Relaxed point defects in BaBiSbO6 (P312)

Each is one defect in a periodic cell, named by the atoms that it adds and removes. Nearby atoms may have rearranged, and its site needn't be the most stable one. Unless it was free, the lattice is the bulk crystal's, which may come from another functional.

Ba in place of one O atom (Ba7Bi6O35Sb6, charge +1, atomic moments summing to 0.9 μB), loosely relaxed in r2SCAN:
54
Lattice="8.2031 4.736 0 0 9.4721 0 0 0 11.5745" pbc="T T T"
Ba 2.731 4.858 0.031
Ba 5.594 9.461 0.037
O 5.212 4.724 1.335
O 7.469 6.561 1.527
O 4.768 7.4 1.485
O 7.936 9.568 1.621
O 7.518 12.273 1.573
O 1.917 6.655 1.804
O 2.078 2.774 2.125
Ba 0.964 9.476 2.132
O 4.172 10.619 2.334
Sb 5.784 6.173 2.584
Bi 5.646 12.493 2.723
Bi 0.147 3.244 2.899
Sb 0.281 6.328 2.867
Bi 3.297 7.78 3.129
O 6.74 4.752 3.554
Sb 2.954 1.849 3.727
O 6.49 7.656 3.786
O 4.255 6.088 3.886
O 6.811 11.158 3.935
O 0.826 4.827 4.056
O 1.125 7.626 4.082
O 1.026 1.862 4.281
O 4.09 3.145 4.489
O 3.084 9.728 4.744
Ba 5.59 9.524 5.741
Ba 2.652 5.025 5.883
Ba 8.118 14.071 5.857
O 4.821 4.818 7.292
O 4.247 7.655 7.377
O 6.965 6.573 7.475
O 4.145 11.149 7.527
O 1.627 2.972 7.62
O 1.389 6.618 7.581
O 7.381 9.601 7.642
O 7.051 12.337 7.554
O 1.789 9.603 7.68
Bi 5.222 3.135 8.539
Sb 5.262 6.371 8.489
Bi 8.049 7.922 8.726
Bi 2.568 7.967 8.71
Sb 2.546 1.6 8.759
Sb 8.035 11.09 8.795
O 5.576 4.839 9.702
O 3.65 6.505 9.684
O 3.544 2.926 9.818
O 6.246 7.56 9.79
O 0.919 1.779 9.913
O 0.867 7.621 9.941
O 3.269 9.578 9.897
O 6.417 11.462 9.919
O 0.4 4.832 9.963
Ba 7.498 4.667 11.013

Ba in place of one Bi atom (Ba7Bi5O36Sb6, charge -3), loosely relaxed in r2SCAN:
54
Lattice="8.2031 4.736 0 0 9.4721 0 0 0 11.5745" pbc="T T T"
Ba 0.06 0.066 0.125
Ba 2.641 4.734 0.125
Ba 5.505 9.403 0.121
O 7.524 9.954 1.543
O 2.132 2.745 1.587
O 6.78 6.207 1.617
O 1.589 6.657 1.627
O 4.433 7.528 1.671
O 2.233 9.529 1.651
O 4.574 11.081 1.848
O 7.237 12.624 1.824
O 4.555 4.697 1.874
Sb 5.355 6.238 2.917
Sb 0.009 6.449 2.862
Bi 2.745 7.894 2.852
Ba 8.191 7.9 2.876
Sb 2.84 10.989 2.895
Bi 5.471 12.618 2.932
O 0.942 7.911 3.908
O 3.616 9.439 3.947
O 3.624 6.364 3.96
O 3.805 2.77 4.138
O 6.636 11.34 4.11
O 1.418 1.533 4.198
O 5.966 4.768 4.153
O 0.744 5.223 4.157
O 6.087 7.451 4.229
Ba 2.697 4.647 5.652
Ba 8.157 4.824 5.65
Ba 5.553 9.473 5.655
O 1.751 2.879 7.524
O 4.81 4.818 7.531
O 1.639 6.487 7.536
O 7.085 6.516 7.532
O 4.507 7.653 7.547
O 2.063 9.543 7.545
O 7.573 9.542 7.518
O 4.355 11.231 7.525
O 7.237 12.369 7.516
Bi 0.004 3.156 8.678
Sb 5.462 6.314 8.684
Bi 2.739 7.89 8.684
Sb 2.735 11.049 8.679
Sb 8.201 11.054 8.668
Bi 5.473 12.627 8.667
O 1.116 1.781 9.834
O 3.707 2.909 9.812
O 0.634 4.815 9.823
O 6.137 4.809 9.816
O 3.842 6.491 9.836
O 0.967 7.631 9.821
O 6.458 7.614 9.834
O 3.385 9.554 9.832
O 6.563 11.213 9.803

Ba in place of one Bi atom (Ba7Bi5O36Sb6, charge -2, atomic moments summing to 0.9 μB), loosely relaxed in r2SCAN:
54
Lattice="8.2031 4.736 0 0 9.4721 0 0 0 11.5745" pbc="T T T"
Ba 2.6 4.686 0.115
Ba 0.132 9.538 0.094
Ba 5.445 9.491 0.051
O 7.726 9.932 1.32
O 1.688 6.799 1.486
O 1.944 2.775 1.649
O 2.285 9.555 1.644
O 7.177 12.568 1.694
O 4.462 11.144 1.791
O 6.915 6.025 1.911
O 4.652 7.594 1.859
O 4.556 4.705 1.953
Sb 0.087 6.477 2.665
Bi 2.811 7.925 2.85
Ba 7.99 8.021 2.913
Sb 2.759 11.036 2.907
Bi 5.481 12.542 2.925
Sb 5.36 6.152 3.085
O 1.003 5.217 3.848
O 0.923 7.902 3.809
O 6.695 11.101 3.901
O 3.501 9.492 4.011
O 3.632 6.425 4.063
O 1.315 1.68 4.177
O 3.831 2.704 4.162
O 5.914 4.616 4.27
O 6.157 7.297 4.442
Ba 2.746 4.586 5.691
Ba 8.191 4.856 5.672
Ba 5.432 9.502 5.732
O 1.729 2.869 7.518
O 1.63 6.502 7.495
O 7.558 9.538 7.473
O 2.085 9.551 7.529
O 4.334 11.268 7.525
O 7.199 12.37 7.478
O 4.781 4.837 7.574
O 7.076 6.492 7.578
O 4.513 7.664 7.579
Sb 8.187 11.06 8.617
Sb 2.721 1.586 8.685
Bi 5.466 3.171 8.682
Sb 5.452 6.323 8.731
Bi 2.723 7.888 8.677
Bi 8.189 7.903 8.675
O 1.111 1.811 9.845
O 3.711 2.89 9.837
O 0.649 4.836 9.771
O 0.932 7.648 9.776
O 3.344 9.554 9.842
O 6.558 11.203 9.772
O 6.127 4.812 9.855
O 3.823 6.515 9.871
O 6.454 7.632 9.87

Bi in place of one O atom (Ba6Bi7O35Sb6, charge +3), loosely relaxed in r2SCAN:
54
Lattice="8.2031 4.736 0 0 9.4721 0 0 0 11.5745" pbc="T T T"
Ba 2.825 5.162 0.015
Ba 5.921 9.208 0.044
Bi 2.743 10.948 0.038
O 4.503 7.4 1.41
O 4.992 4.651 1.582
O 7.176 6.488 1.701
O 7.243 12.166 1.743
O 1.57 6.405 1.765
O 7.676 9.447 1.829
O 1.818 2.595 1.86
O 4.24 11.094 1.894
Sb 5.429 6.292 2.731
Bi 2.708 7.995 2.691
Bi 5.59 12.616 2.918
Sb 0.074 6.226 2.999
Bi 8.159 7.814 3.008
Sb 2.825 1.733 3.401
O 3.806 6.577 3.814
O 6.141 4.866 3.947
O 6.33 7.608 3.949
O 1.05 7.506 4.107
O 6.602 11.23 4.114
O 3.843 3.14 4.165
O 0.608 4.693 4.181
O 1.081 1.792 4.26
O 3.371 9.634 4.278
Ba 2.759 5.114 5.74
Ba 5.571 9.363 5.795
Ba 8.103 14.005 5.766
O 4.389 7.552 7.43
O 4.816 4.746 7.491
O 7.081 6.499 7.509
O 2.016 9.508 7.516
O 1.727 2.962 7.588
O 1.525 6.465 7.645
O 4.332 11.246 7.57
O 7.433 9.57 7.712
O 7.22 12.351 7.674
Sb 2.663 1.553 8.548
Sb 5.416 6.297 8.594
Bi 2.687 7.867 8.669
Bi 8.159 7.885 8.712
Bi 5.437 12.607 8.705
Sb 8.154 11.038 8.849
O 3.863 6.604 9.801
O 3.392 9.588 9.812
O 1.131 1.668 9.91
O 5.819 4.802 9.88
O 6.466 7.444 9.853
O 3.575 2.763 10.016
O 0.514 4.749 10.007
O 1.027 7.584 9.97
O 6.54 11.368 10.022
Ba 7.68 4.5 11.533

Bi in place of one O atom (Ba6Bi7O35Sb6, charge +5), loosely relaxed in r2SCAN:
54
Lattice="8.2031 4.736 0 0 9.4721 0 0 0 11.5745" pbc="T T T"
Ba 5.926 9.204 0.032
O 7.107 6.641 1.643
O 7.886 9.545 1.646
O 1.788 2.614 1.703
O 4.902 4.786 1.689
O 1.627 6.793 1.725
O 7.24 12.245 1.666
O 4.448 7.623 1.81
O 4.264 11.198 1.788
Bi 0.017 3.178 2.918
Sb 0.054 6.314 2.895
Sb 5.561 6.291 2.862
Bi 5.598 12.642 2.868
Bi 2.836 7.685 3.143
Sb 2.825 1.799 3.203
O 6.331 4.813 3.909
O 3.293 9.552 3.933
O 0.765 4.817 4.003
O 6.48 7.631 4.019
O 6.616 11.188 4.001
O 4.007 6.366 4.148
O 1.024 7.575 4.149
O 1.155 1.881 4.169
O 3.915 3.005 4.175
Ba 5.558 9.419 5.84
Ba 8.071 4.681 5.864
Ba 2.688 4.769 5.914
O 2.081 9.444 7.423
O 1.625 2.862 7.529
O 4.819 4.749 7.515
O 4.432 7.565 7.497
O 4.301 11.318 7.466
O 1.543 6.399 7.634
O 7.053 6.468 7.581
O 7.215 12.327 7.634
O 7.445 9.524 7.681
Sb 2.662 10.983 8.446
Bi 2.683 7.821 8.648
Sb 5.392 6.27 8.666
Bi 8.126 7.857 8.741
Bi 5.44 12.589 8.686
Sb 8.145 11.014 8.807
O 3.432 9.582 9.724
O 1.153 1.6 9.863
O 3.531 2.753 9.937
O 5.75 4.745 9.931
O 3.842 6.611 9.869
O 6.493 7.359 9.948
O 1.003 7.576 9.931
O 0.493 4.729 9.998
O 6.514 11.303 9.97
Bi 2.759 10.884 11.43
Ba 7.702 4.593 11.459
Ba 2.694 5.14 11.573

Bi in place of one O atom (Ba6Bi7O35Sb6, charge +4, atomic moments summing to 0.8 μB), loosely relaxed in r2SCAN:
54
Lattice="8.2031 4.736 0 0 9.4721 0 0 0 11.5745" pbc="T T T"
Ba 2.728 5.155 0.015
Ba 5.955 9.212 0.03
O 4.943 4.716 1.613
O 4.486 7.53 1.575
O 1.57 6.65 1.704
O 7.135 6.562 1.653
O 7.85 9.49 1.698
O 7.217 12.182 1.686
O 1.806 2.591 1.773
O 4.251 11.125 1.851
Sb 5.479 6.29 2.78
Sb 0.067 6.271 2.939
Bi 2.787 7.901 2.921
Bi 8.184 7.858 2.947
Bi 5.59 12.631 2.883
Sb 2.826 1.776 3.305
O 6.245 4.846 3.909
O 3.875 6.458 3.939
O 6.385 7.632 3.954
O 6.6 11.199 4.038
O 0.657 4.746 4.092
O 1.035 7.516 4.139
O 1.109 1.832 4.203
O 3.866 3.114 4.15
O 3.36 9.641 4.191
Ba 2.712 4.951 5.827
Ba 5.601 9.385 5.828
Ba 8.094 14.075 5.81
O 4.817 4.744 7.508
O 7.076 6.486 7.532
O 4.423 7.56 7.472
O 2.051 9.471 7.477
O 4.332 11.274 7.518
O 1.695 2.916 7.557
O 1.548 6.438 7.644
O 7.229 12.334 7.644
O 7.47 9.544 7.685
Sb 2.676 11 8.495
Sb 5.419 6.28 8.63
Bi 2.699 7.844 8.668
Bi 8.153 7.867 8.721
Bi 5.456 12.595 8.692
Sb 8.161 11.025 8.824
O 3.865 6.589 9.837
O 3.432 9.583 9.769
O 1.159 1.637 9.885
O 5.828 4.77 9.891
O 6.493 7.401 9.898
O 3.571 2.758 9.975
O 0.509 4.736 9.999
O 1.027 7.573 9.954
O 6.536 11.325 9.988
Ba 7.713 4.535 11.502
Bi 2.769 10.915 11.511

Sb in place of one O atom (Ba6Bi6O35Sb7, charge +3), loosely relaxed in r2SCAN:
54
Lattice="8.2031 4.736 0 0 9.4721 0 0 0 11.5745" pbc="T T T"
Ba 2.823 5.139 0.023
Ba 5.852 9.219 0.037
Sb 2.707 10.929 0.043
O 4.485 7.411 1.439
O 4.996 4.683 1.58
O 1.813 2.603 1.722
O 7.146 6.496 1.686
O 4.199 11.138 1.722
O 1.576 6.351 1.8
O 7.622 9.466 1.822
O 7.28 12.203 1.752
Bi 2.685 7.976 2.706
Sb 5.42 6.307 2.755
Bi 5.602 12.645 2.888
Sb 0.059 6.217 3.007
Bi 8.146 7.82 2.958
Sb 2.833 1.735 3.274
O 3.809 6.592 3.854
O 6.139 4.867 3.958
O 6.353 7.602 3.963
O 1.097 1.764 4.141
O 3.808 3.164 4.051
O 1.024 7.478 4.142
O 6.555 11.211 4.078
O 0.595 4.669 4.169
O 3.433 9.684 4.197
Ba 2.751 5.081 5.733
Ba 5.555 9.361 5.789
Ba 8.131 14.039 5.758
O 4.809 4.741 7.521
O 7.098 6.478 7.539
O 4.408 7.561 7.452
O 2.028 9.522 7.546
O 1.55 6.467 7.638
O 4.336 11.248 7.649
O 1.758 2.965 7.65
O 7.457 9.56 7.693
O 7.235 12.355 7.664
Sb 2.665 1.544 8.618
Sb 5.421 6.298 8.613
Bi 2.696 7.868 8.685
Bi 8.162 7.888 8.734
Bi 5.474 12.611 8.724
Sb 8.173 11.03 8.831
O 3.868 6.598 9.816
O 5.83 4.8 9.905
O 6.466 7.448 9.868
O 3.378 9.579 9.86
O 1.138 1.683 9.97
O 0.523 4.757 10.005
O 1.025 7.579 9.961
O 6.561 11.353 10.013
O 3.558 2.677 10.197
Ba 7.738 4.531 11.541

Sb in place of one O atom (Ba6Bi6O35Sb7, charge +5), loosely relaxed in r2SCAN:
54
Lattice="8.2031 4.736 0 0 9.4721 0 0 0 11.5745" pbc="T T T"
Sb 2.241 10.277 0.13
O 3.83 10.748 1.395
O 1.704 2.546 1.636
O 7.104 6.422 1.734
O 1.575 6.605 1.659
O 7.814 9.413 1.659
O 7.031 11.966 1.683
O 4.935 4.645 1.805
O 4.452 7.508 1.765
Sb 0.045 6.173 2.885
Sb 5.524 6.249 2.921
Bi 8.18 7.797 2.896
Sb 2.77 1.641 3.049
Bi 2.783 7.617 3.012
Bi 5.688 12.656 3.106
O 3.249 9.448 3.896
O 3.868 2.831 4.041
O 0.732 4.701 4.004
O 0.961 7.559 4.03
O 6.432 7.62 4.021
O 1.17 1.804 4.12
O 6.325 4.837 4.097
O 3.906 6.298 4.104
O 6.659 11.125 4.107
Ba 2.579 4.753 5.949
Ba 5.551 9.408 5.868
Ba 0.11 9.526 5.946
O 4.819 4.93 7.375
O 7.063 6.679 7.49
O 4.309 11.274 7.477
O 7.241 12.388 7.471
O 1.606 6.591 7.629
O 4.424 7.795 7.619
O 7.565 9.636 7.587
O 1.66 2.882 7.695
O 2.06 9.624 7.831
Bi 5.462 3.252 8.5
Sb 5.424 6.395 8.596
Sb 2.811 1.704 8.743
Bi 8.119 8.002 8.747
Sb 8.172 11.146 8.736
Bi 2.703 7.909 8.818
O 6.009 4.883 9.673
O 3.788 3.037 9.786
O 3.874 6.572 9.883
O 6.458 7.551 9.897
O 6.561 11.476 9.854
O 0.495 4.882 9.965
O 0.969 7.69 9.969
O 1.407 1.908 10.247
O 3.425 9.735 10.151
Ba 2.716 4.842 11.527
Ba 5.876 9.479 11.545
Ba 7.413 4.355 11.562

Sb in place of one O atom (Ba6Bi6O35Sb7, charge +7), loosely relaxed in r2SCAN:
54
Lattice="8.2031 4.736 0 0 9.4721 0 0 0 11.5745" pbc="T T T"
Ba 2.672 5.261 0.037
Ba 5.871 9.137 0.044
O 1.612 2.088 1.232
O 4.024 10.845 1.29
O 7.912 9.515 1.639
O 4.89 4.79 1.724
O 7 6.662 1.73
O 1.528 6.831 1.745
O 7.149 12.212 1.66
O 4.348 7.564 1.865
Sb 2.725 1.609 2.851
Bi 5.607 3.246 2.925
Sb 5.462 6.299 2.948
Sb 8.187 11.039 2.902
Bi 8.041 7.951 3
Bi 2.739 7.644 3.192
O 3.684 2.99 3.707
O 3.258 9.546 3.837
O 1.109 1.817 3.872
O 6.475 11.123 3.948
O 6.238 4.83 4.043
O 0.64 4.815 4.075
O 6.367 7.625 4.129
O 3.906 6.335 4.216
O 0.909 7.568 4.177
Ba 2.691 4.673 5.925
Ba 8.172 4.772 5.9
Ba 5.515 9.435 5.912
O 1.621 2.79 7.551
O 4.795 4.796 7.621
O 7.075 6.508 7.602
O 2.178 9.438 7.586
O 7.507 9.561 7.643
O 4.36 11.353 7.57
O 7.316 12.396 7.649
O 1.643 6.376 7.684
O 4.501 7.644 7.65
Sb 2.725 11.022 8.505
Bi 2.721 7.781 8.745
Bi 8.137 7.914 8.737
Bi 5.557 12.649 8.718
Sb 5.466 6.292 8.757
Sb 8.199 11.027 8.799
O 6.544 11.264 9.938
O 1.298 1.658 10.02
O 3.553 2.902 10.031
O 0.558 4.743 9.982
O 5.848 4.766 9.995
O 3.976 6.742 10.026
O 6.641 7.31 10.027
O 1.046 7.566 9.99
O 3.429 9.74 10.075
Sb 2.827 1.661 11.323
Ba 7.798 4.667 11.57

Sb in place of one O atom (Ba6Bi6O35Sb7, charge +4, atomic moments summing to 0.8 μB), loosely relaxed in r2SCAN:
54
Lattice="8.2031 4.736 0 0 9.4721 0 0 0 11.5745" pbc="T T T"
Ba 2.782 5.12 0.019
Ba 5.844 9.236 0.042
O 1.787 2.612 1.649
O 4.947 4.725 1.631
O 4.471 7.501 1.596
O 7.107 6.53 1.672
O 7.718 9.491 1.736
O 4.221 11.187 1.708
O 7.252 12.211 1.726
O 1.57 6.517 1.751
Sb 5.462 6.284 2.82
Bi 8.16 7.845 2.916
Bi 2.75 7.866 2.902
Bi 5.585 12.63 2.875
Sb 0.04 6.244 2.966
Sb 2.816 1.768 3.174
O 6.194 4.824 3.958
O 3.862 6.48 3.977
O 6.399 7.602 3.99
O 6.558 11.178 4.04
O 1.109 1.773 4.086
O 3.821 3.091 4.082
O 0.648 4.705 4.093
O 3.398 9.651 4.065
O 1.007 7.496 4.157
Ba 2.716 4.922 5.82
Ba 5.558 9.386 5.815
Ba 8.103 14.101 5.801
O 4.806 4.756 7.549
O 4.434 7.582 7.502
O 2.056 9.501 7.507
O 1.703 2.94 7.628
O 1.557 6.447 7.641
O 7.088 6.472 7.59
O 4.327 11.299 7.593
O 7.452 9.552 7.699
O 7.233 12.359 7.658
Sb 2.668 1.542 8.555
Sb 5.412 6.294 8.667
Bi 2.693 7.855 8.683
Bi 5.476 12.614 8.727
Bi 8.141 7.889 8.76
Sb 8.168 11.035 8.821
O 3.393 9.602 9.827
O 5.787 4.781 9.948
O 3.863 6.627 9.867
O 6.487 7.414 9.935
O 1.016 7.592 9.948
O 1.168 1.651 9.972
O 0.526 4.76 10.003
O 6.551 11.337 10.002
O 3.541 2.685 10.143
Ba 7.725 4.54 11.532
Sb 2.691 10.892 11.495

Sb in place of one O atom (Ba6Bi6O35Sb7, charge +6, atomic moments summing to 0.8 μB), loosely relaxed in r2SCAN:
54
Lattice="8.2031 4.736 0 0 9.4721 0 0 0 11.5745" pbc="T T T"
Ba 2.637 5.208 0.028
Ba 5.827 9.16 0.041
O 1.689 2.404 1.447
O 4.137 11.099 1.521
O 7.003 6.624 1.648
O 7.869 9.533 1.597
O 7.167 12.22 1.646
O 4.813 4.776 1.721
O 1.534 6.845 1.719
O 4.359 7.565 1.837
Sb 5.485 6.275 2.904
Bi 8.105 7.91 2.885
Sb 8.194 11.028 2.881
Bi 5.557 12.659 2.855
Sb 2.752 1.704 3.014
Bi 2.757 7.651 3.17
O 6.276 4.79 3.945
O 3.25 9.541 3.87
O 6.506 11.123 3.934
O 1.097 1.833 3.986
O 3.779 2.967 3.975
O 0.701 4.78 3.98
O 6.413 7.624 4.037
O 3.939 6.349 4.194
O 0.942 7.526 4.178
Ba 2.66 4.712 5.917
Ba 8.128 4.731 5.871
Ba 5.536 9.42 5.867
O 1.651 2.829 7.583
O 4.773 4.771 7.616
O 7.073 6.491 7.593
O 4.483 7.628 7.609
O 2.116 9.461 7.58
O 7.513 9.548 7.629
O 4.345 11.321 7.587
O 7.272 12.376 7.646
O 1.616 6.416 7.657
Sb 2.708 11.018 8.546
Sb 5.447 6.283 8.728
Bi 2.716 7.808 8.731
Bi 8.135 7.9 8.741
Bi 5.519 12.625 8.736
Sb 8.187 11.026 8.787
O 6.548 11.261 9.948
O 1.257 1.685 10.021
O 0.54 4.748 9.971
O 5.883 4.768 9.965
O 3.932 6.672 9.974
O 6.573 7.361 9.988
O 1.039 7.549 9.979
O 3.423 9.675 9.971
O 3.57 2.805 10.101
Sb 2.79 11.033 11.425
Ba 7.826 4.615 11.538

Sb in place of one Ba atom (Ba5Bi6O36Sb7, charge +3), loosely relaxed in r2SCAN:
54
Lattice="8.2031 4.736 0 0 9.4721 0 0 0 11.5745" pbc="T T T"
Ba 5.478 9.474 0.06
O 7.27 6.225 1.374
O 1.758 9.522 1.375
O 1.742 2.906 1.516
O 4.817 4.756 1.528
O 1.636 6.496 1.534
O 4.484 7.504 1.487
O 7.645 9.574 1.518
O 4.272 11.293 1.506
O 7.35 12.581 1.452
Sb 2.672 1.613 2.656
Bi 5.444 3.147 2.677
Bi 0.043 3.175 2.666
Sb 5.461 6.221 2.652
Sb 0.047 6.338 2.68
Bi 2.743 7.832 2.656
O 6.447 7.603 3.65
O 3.372 9.54 3.651
O 6.575 11.214 3.716
O 1.084 1.755 3.846
O 3.862 6.477 3.845
O 3.692 2.866 3.856
O 0.652 4.819 3.864
O 6.114 4.782 3.861
O 1.01 7.62 3.866
Ba 2.75 4.745 5.695
Ba 0.004 9.463 5.769
Ba 5.469 9.472 5.818
O 7.122 6.526 7.707
O 4.525 7.624 7.712
O 2.088 9.528 7.721
O 7.547 9.59 7.712
O 4.341 11.235 7.709
O 7.213 12.394 7.715
O 1.764 2.892 7.921
O 4.833 4.818 7.903
O 1.619 6.52 7.915
Sb 5.539 6.359 8.903
Bi 2.796 7.912 8.901
Bi 8.167 7.943 8.889
Sb 2.748 10.98 8.907
Sb 8.133 11.1 8.908
Bi 5.465 12.588 8.899
O 6.474 7.658 10.038
O 3.397 9.527 10.048
O 6.549 11.253 10.048
O 3.729 2.787 10.067
O 0.548 4.869 10.066
O 3.938 6.561 10.064
O 0.93 1.49 10.195
O 6.451 4.816 10.167
O 0.828 7.946 10.178
Sb 0.041 0.052 11.513
Ba 2.741 4.738 11.525

Sb in place of one Ba atom (Ba5Bi6O36Sb7, charge +1), loosely relaxed in r2SCAN:
54
Lattice="8.2031 4.736 0 0 9.4721 0 0 0 11.5745" pbc="T T T"
Ba 2.715 4.678 0.032
Ba 5.442 9.434 0.054
O 7.171 12.278 1.485
O 1.605 6.506 1.638
O 4.833 4.789 1.651
O 7.068 6.485 1.671
O 4.472 7.596 1.668
O 2.09 9.537 1.688
O 7.581 9.508 1.656
O 4.325 11.241 1.696
O 1.791 2.919 1.775
Bi 5.428 3.152 2.82
Sb 0.011 6.269 2.786
Sb 5.46 6.301 2.819
Bi 8.187 7.831 2.829
Bi 2.718 7.893 2.815
Sb 2.706 11.013 2.876
O 0.937 7.601 3.945
O 6.587 11.253 3.895
O 1.095 1.75 4.043
O 3.727 2.835 4.035
O 0.589 4.787 3.994
O 6.089 4.78 3.981
O 3.812 6.463 3.953
O 6.427 7.589 4.009
O 3.362 9.514 4.035
Ba 2.711 4.725 5.705
Ba 5.5 9.474 5.703
Ba 8.189 14.194 5.72
O 4.509 7.616 7.501
O 1.77 2.943 7.596
O 4.838 4.828 7.573
O 1.613 6.517 7.63
O 7.126 6.492 7.578
O 2.05 9.539 7.56
O 4.344 11.21 7.555
O 7.188 12.299 7.611
O 7.462 9.566 7.689
Sb 2.695 1.569 8.718
Bi 5.409 3.156 8.667
Sb 5.491 6.347 8.688
Bi 2.795 7.917 8.684
Bi 0.012 3.143 8.774
Sb 0.012 6.31 8.761
O 3.857 6.487 9.829
O 6.415 7.651 9.845
O 3.445 9.55 9.809
O 1.106 1.746 9.892
O 3.739 2.849 9.875
O 0.58 4.85 9.948
O 6.18 4.764 9.878
O 0.961 7.696 9.915
O 6.762 11.661 10.174
Sb 7.708 13.345 11.208

Sb in place of one Ba atom (Ba5Bi6O36Sb7, charge +2, atomic moments summing to 0.9 μB), loosely relaxed in r2SCAN:
54
Lattice="8.2031 4.736 0 0 9.4721 0 0 0 11.5745" pbc="T T T"
Ba 2.736 4.732 0.063
Ba 5.472 9.457 0.095
O 7.058 6.533 1.649
O 1.756 2.887 1.683
O 4.802 4.812 1.708
O 1.633 6.488 1.702
O 4.471 7.598 1.7
O 2.096 9.544 1.663
O 7.592 9.54 1.689
O 4.338 11.276 1.678
O 7.232 12.354 1.662
Sb 2.726 1.59 2.832
Bi 0.013 3.141 2.829
Bi 5.475 3.164 2.824
Sb 0.013 6.31 2.832
Sb 5.453 6.299 2.85
Bi 2.719 7.881 2.838
O 1.12 1.78 4.009
O 3.727 2.876 4.006
O 0.635 4.802 4.007
O 6.093 4.808 4.014
O 3.842 6.519 4.023
O 0.982 7.605 4.012
O 6.458 7.605 3.981
O 3.361 9.554 3.974
O 6.586 11.244 3.972
Ba 2.738 4.732 5.731
Ba 0.005 9.474 5.714
Ba 5.466 9.469 5.712
O 7.116 6.531 7.57
O 4.535 7.615 7.571
O 2.113 9.51 7.572
O 7.549 9.581 7.568
O 4.339 11.218 7.569
O 7.202 12.37 7.576
O 1.765 2.889 7.716
O 4.828 4.806 7.727
O 1.63 6.504 7.725
Sb 5.526 6.349 8.743
Bi 2.812 7.889 8.732
Bi 8.178 7.946 8.724
Sb 2.745 10.986 8.738
Sb 8.148 11.074 8.74
Bi 5.448 12.568 8.733
O 0.957 1.511 9.873
O 3.697 2.827 9.908
O 6.426 4.805 9.885
O 0.61 4.86 9.908
O 3.918 6.513 9.921
O 6.487 7.628 9.911
O 0.84 7.893 9.879
O 3.371 9.52 9.916
O 6.565 11.256 9.917
Sb 0.012 9.471 10.955

One interstitial Bi atom (Ba12Bi13O72Sb12, charge +3), loosely relaxed in r2SCAN:
109
Lattice="10.9374 0 -5.7873 -5.4687 9.4721 -5.7873 5.4687 9.4721 5.7873" pbc="T T T"
Sb 2.737 11.016 -8.684
Sb 8.203 11.052 -8.484
O 6.45 7.64 -7.552
O 1.068 11.202 -7.556
O 6.12 4.803 -7.521
O 3.871 6.519 -7.503
O 3.277 9.513 -7.479
O 8.797 9.498 -7.475
O 6.556 11.31 -7.48
O 3.692 12.333 -7.532
O 9.249 12.348 -7.478
O 9.338 16.089 -7.474
Ba 8.184 4.745 -5.788
Ba 0.381 9.25 -5.789
Ba 5.448 9.461 -5.764
Ba 10.957 9.458 -5.762
Ba 8.206 14.231 -5.764
O 7.247 2.854 -4.052
O 10.315 4.813 -4.076
O 7.108 6.504 -4.053
O 1.602 6.611 -4.097
O 4.494 7.595 -4.076
O 7.556 9.553 -4.051
O 1.743 12.339 -4.075
O 7.23 12.359 -4.052
O 4.818 14.272 -4.056
O 7.069 15.986 -4.075
O 12.553 15.997 -4.072
O 9.932 17.002 -4.052
O 9.876 1.729 -4.023
O -0.63 4.846 -4.047
O 4.821 4.8 -4.031
O 12.497 6.578 -4.047
O 9.942 7.614 -4.048
O -0.965 7.687 -4.018
O -3.397 9.625 -4.044
O 2.181 9.569 -4.046
O -1.166 11.188 -4.042
O 9.826 11.238 -4.05
O 4.357 11.258 -4.047
O -3.636 12.341 -4.044
O 10.311 14.275 -4.049
O 4.486 17.104 -4.027
Bi -0.037 3.182 -2.894
Bi 5.511 3.176 -2.896
Bi 10.897 3.179 -2.898
Sb 0.029 6.331 -2.892
Sb 5.501 6.319 -2.912
Sb 10.905 6.323 -2.878
Bi -2.731 7.849 -2.894
Bi 2.774 7.915 -2.895
Bi 8.203 7.911 -2.893
Bi 13.633 7.916 -2.893
Sb 2.755 11.075 -2.877
Sb 8.204 11.051 -2.894
Sb 13.65 11.074 -2.91
Bi 5.484 12.619 -2.895
Bi 10.923 12.621 -2.894
Bi 0.038 12.656 -2.894
Sb 5.46 15.753 -2.911
Sb 10.948 15.756 -2.879
Bi 2.733 17.318 -2.891
Bi 8.205 17.319 -2.897
O 0.704 4.791 -1.766
O 11.588 4.804 -1.763
O 1.099 11.244 -1.76
O 0.967 17.158 -1.765
O 3.402 0.152 -1.745
O 1.168 1.716 -1.745
O 3.639 2.867 -1.747
O 6.09 4.81 -1.716
O -1.586 6.505 -1.738
O 9.302 6.509 -1.732
O 3.91 6.574 -1.744
O 1.06 7.552 -1.689
O 6.46 7.615 -1.742
O 11.911 7.6 -1.715
O 3.357 9.564 -1.714
O 8.851 9.554 -1.736
O 14.22 9.57 -1.737
O 6.583 11.239 -1.737
O 12.05 11.264 -1.739
O 14.662 12.343 -1.715
O 3.718 12.374 -1.735
O 9.177 12.363 -1.737
O 0.629 14.319 -1.738
O 6.099 14.274 -1.742
O 3.859 15.998 -1.713
O 6.478 17.004 -1.743
Bi 2.736 1.579 -0.001
Ba 8.22 4.745 -0.001
Ba 2.734 5.175 0
Ba 16.028 9.254 -0.001
Ba 5.449 9.458 -0.025
Ba 10.96 9.462 -0.025
Ba 2.734 14.186 0
Ba 8.201 14.232 -0.026
O 7.059 6.501 1.743
O 4.41 7.552 1.691
O 7.606 9.493 1.691
O 13.136 9.513 1.685
O 2.112 9.564 1.714
O 9.85 11.306 1.688
O 7.156 12.342 1.687
O 1.75 12.369 1.732
O 4.766 4.794 1.767
O 4.372 11.238 1.763
Sb 8.204 11.049 2.695
Sb 5.441 6.333 2.895
